Relaxed structures: FrNaTe

In FrNaTe, a fraction x of the Na atoms was replaced by Li. Every composition used one cell of 12 atoms with 4 of these sites, and the atoms and the lattice relaxed.

FrNaTe (P4/nmm), relaxed in HSE06 (VASP):
{"group": "P4/nmm", "origin": 2, "cell": {"a": 5.365, "c": 8.735}, "sites": [["Fr", "2c", 0.25, 0.25, 0.6551], ["Na", "2a", 0.25, 0.75, 0], ["Te", "2c", 0.25, 0.25, 0.196]]}

FrNaTe (P4/nmm), relaxed in PBEsol (VASP):
{"group": "P4/nmm", "origin": 2, "cell": {"a": 5.288, "c": 8.617}, "sites": [["Fr", "2c", 0.25, 0.25, 0.6542], ["Na", "2a", 0.25, 0.75, 0], ["Te", "2c", 0.25, 0.25, 0.1992]]}

Fr4Na3LiTe4 (I-42m), relaxed in PBEsol (VASP):
{"group": "I-42m", "cell": {"a": 7.395, "c": 17.046}, "sites": [["Fr", "8i", 0.2476, 0.2476, 0.3274], ["Li", "2a", 0, 0, 0], ["Na", "2b", 0, 0, 0.5], ["Na", "4c", 0, 0.5, 0], ["Te", "8i", 0.2397, 0.2397, 0.0962]]}

Fr4Na3LiTe4 (I-42m), relaxed in r2SCAN (VASP):
{"group": "I-42m", "cell": {"a": 7.514, "c": 17.261}, "sites": [["Fr", "8i", 0.2474, 0.2474, 0.3278], ["Li", "2a", 0, 0, 0], ["Na", "2b", 0, 0, 0.5], ["Na", "4c", 0, 0.5, 0], ["Te", "8i", 0.2408, 0.2408, 0.0936]]}

Fr2NaLiTe2 (P-4m2), relaxed in HSE06 (VASP):
{"group": "P-4m2", "cell": {"a": 5.255, "c": 8.579}, "sites": [["Fr", "2g", 0, 0.5, 0.3398], ["Li", "1a", 0, 0, 0], ["Na", "1b", 0.5, 0.5, 0], ["Te", "2g", 0, 0.5, 0.8166]]}

Fr2NaLiTe2 (P-4m2), relaxed in r2SCAN (VASP):
{"group": "P-4m2", "cell": {"a": 5.259, "c": 8.576}, "sites": [["Fr", "2g", 0, 0.5, 0.343], ["Li", "1a", 0, 0, 0], ["Na", "1b", 0.5, 0.5, 0], ["Te", "2g", 0, 0.5, 0.8177]]}

Fr4NaLi3Te4 (I-42m), relaxed in PBEsol (VASP):
{"group": "I-42m", "cell": {"a": 7.207, "c": 16.754}, "sites": [["Fr", "8i", 0.247, 0.247, 0.6712], ["Li", "2a", 0, 0, 0], ["Li", "4c", 0, 0.5, 0], ["Na", "2b", 0, 0, 0.5], ["Te", "8i", 0.2395, 0.2395, 0.9111]]}

Fr4NaLi3Te4 (I-42m), relaxed in r2SCAN (VASP):
{"group": "I-42m", "cell": {"a": 7.319, "c": 17.06}, "sites": [["Fr", "8i", 0.2473, 0.2473, 0.6714], ["Li", "2a", 0, 0, 0], ["Li", "4c", 0, 0.5, 0], ["Na", "2b", 0, 0, 0.5], ["Te", "8i", 0.2405, 0.2405, 0.9127]]}

FrLiTe (P4/nmm), relaxed in HSE06 (VASP):
{"group": "P4/nmm", "origin": 2, "cell": {"a": 5.073, "c": 8.519}, "sites": [["Fr", "2c", 0.25, 0.25, 0.6617], ["Li", "2a", 0.25, 0.75, 0], ["Te", "2c", 0.25, 0.25, 0.1678]]}

FrLiTe (P4/nmm), relaxed in PBEsol (VASP):
{"group": "P4/nmm", "origin": 2, "cell": {"a": 5.007, "c": 8.344}, "sites": [["Fr", "2c", 0.25, 0.25, 0.6579], ["Li", "2a", 0.25, 0.75, 0], ["Te", "2c", 0.25, 0.25, 0.1705]]}

FrLiTe (P4/nmm), relaxed in r2SCAN (VASP):
{"group": "P4/nmm", "origin": 2, "cell": {"a": 5.089, "c": 8.499}, "sites": [["Fr", "2c", 0.25, 0.25, 0.6578], ["Li", "2a", 0.25, 0.75, 0], ["Te", "2c", 0.25, 0.25, 0.1679]]}
